Relaxed structures: K2Li2SrP2

Biaxial strain was applied to K2Li2SrP2 in the (0001) plane. Positive strain is tensile. Indices refer to the conventional cell of the ordered crystal (R-3m). The atoms and the rest of the lattice relaxed, so that the only stress is the imposed one.

K2Li2SrP2 (R-3m), relaxed in r2SCAN (VASP):
{"group": "R-3m", "cell": {"a": 4.503, "c": 35.551}, "sites": [["K", "6c", 0, 0, 0.1083], ["Li", "6c", 0, 0, 0.3863], ["P", "6c", 0, 0, 0.2797], ["Sr", "3a", 0, 0, 0]]}

K2Li2SrP2 (R-3m), relaxed in PBEsol (VASP):
{"group": "R-3m", "cell": {"a": 4.455, "c": 35.849}, "sites": [["K", "6c", 0, 0, 0.1074], ["Li", "6c", 0, 0, 0.3846], ["P", "6c", 0, 0, 0.2816], ["Sr", "3a", 0, 0, 0]]}

K2Li2SrP2 (R-3m), -1% biaxial strain in the (0001) plane, relaxed in r2SCAN (VASP):
{"group": "R-3m", "cell": {"a": 4.461, "c": 37.362}, "sites": [["K", "6c", 0, 0, 0.105], ["Li", "6c", 0, 0, 0.3846], ["P", "6c", 0, 0, 0.2819], ["Sr", "3a", 0, 0, 0]]}

K2Li2SrP2 (R-3m), -1% biaxial strain in the (0001) plane, relaxed in PBEsol (VASP):
{"group": "R-3m", "cell": {"a": 4.409, "c": 36.508}, "sites": [["K", "6c", 0, 0, 0.1065], ["Li", "6c", 0, 0, 0.3848], ["P", "6c", 0, 0, 0.2818], ["Sr", "3a", 0, 0, 0]]}

K2Li2SrP2 (R-3m), -2% biaxial strain in the (0001) plane, relaxed in r2SCAN (VASP):
{"group": "R-3m", "cell": {"a": 4.416, "c": 37.351}, "sites": [["K", "6c", 0, 0, 0.1059], ["Li", "6c", 0, 0, 0.3857], ["P", "6c", 0, 0, 0.2814], ["Sr", "3a", 0, 0, 0]]}

K2Li2SrP2 (R-3m), -2% biaxial strain in the (0001) plane, relaxed in PBEsol (VASP):
{"group": "R-3m", "cell": {"a": 4.364, "c": 36.698}, "sites": [["K", "6c", 0, 0, 0.1068], ["Li", "6c", 0, 0, 0.3855], ["P", "6c", 0, 0, 0.2815], ["Sr", "3a", 0, 0, 0]]}

K2Li2SrP2 (R-3m), -3% biaxial strain in the (0001) plane, relaxed in r2SCAN (VASP):
{"group": "R-3m", "cell": {"a": 4.371, "c": 39.028}, "sites": [["K", "6c", 0, 0, 0.1024], ["Li", "6c", 0, 0, 0.3834], ["P", "6c", 0, 0, 0.2834], ["Sr", "3a", 0, 0, 0]]}

K2Li2SrP2 (R-3m), -3% biaxial strain in the (0001) plane, relaxed in PBEsol (VASP):
{"group": "R-3m", "cell": {"a": 4.32, "c": 37.444}, "sites": [["K", "6c", 0, 0, 0.1058], ["Li", "6c", 0, 0, 0.3853], ["P", "6c", 0, 0, 0.282], ["Sr", "3a", 0, 0, 0]]}

K2Li2SrP2 (R-3m), -3% biaxial strain in the (0001) plane, other dimensions held, relaxed in r2SCAN (VASP) (doubtful: a control may not isolate what it is meant to, or may not be quite as described):
{"group": "R-3m", "cell": {"a": 4.371, "c": 35.754}, "sites": [["K", "6c", 0, 0, 0.1109], ["Li", "6c", 0, 0, 0.3887], ["P", "6c", 0, 0, 0.2786], ["Sr", "3a", 0, 0, 0]]}

K2Li2SrP2 (R-3m), -3% biaxial strain in the (0001) plane, other dimensions held, relaxed in PBEsol (VASP) (doubtful: a control may not isolate what it is meant to, or may not be quite as described):
{"group": "R-3m", "cell": {"a": 4.32, "c": 36.216}, "sites": [["K", "6c", 0, 0, 0.1088], ["Li", "6c", 0, 0, 0.3868], ["P", "6c", 0, 0, 0.2804], ["Sr", "3a", 0, 0, 0]]}
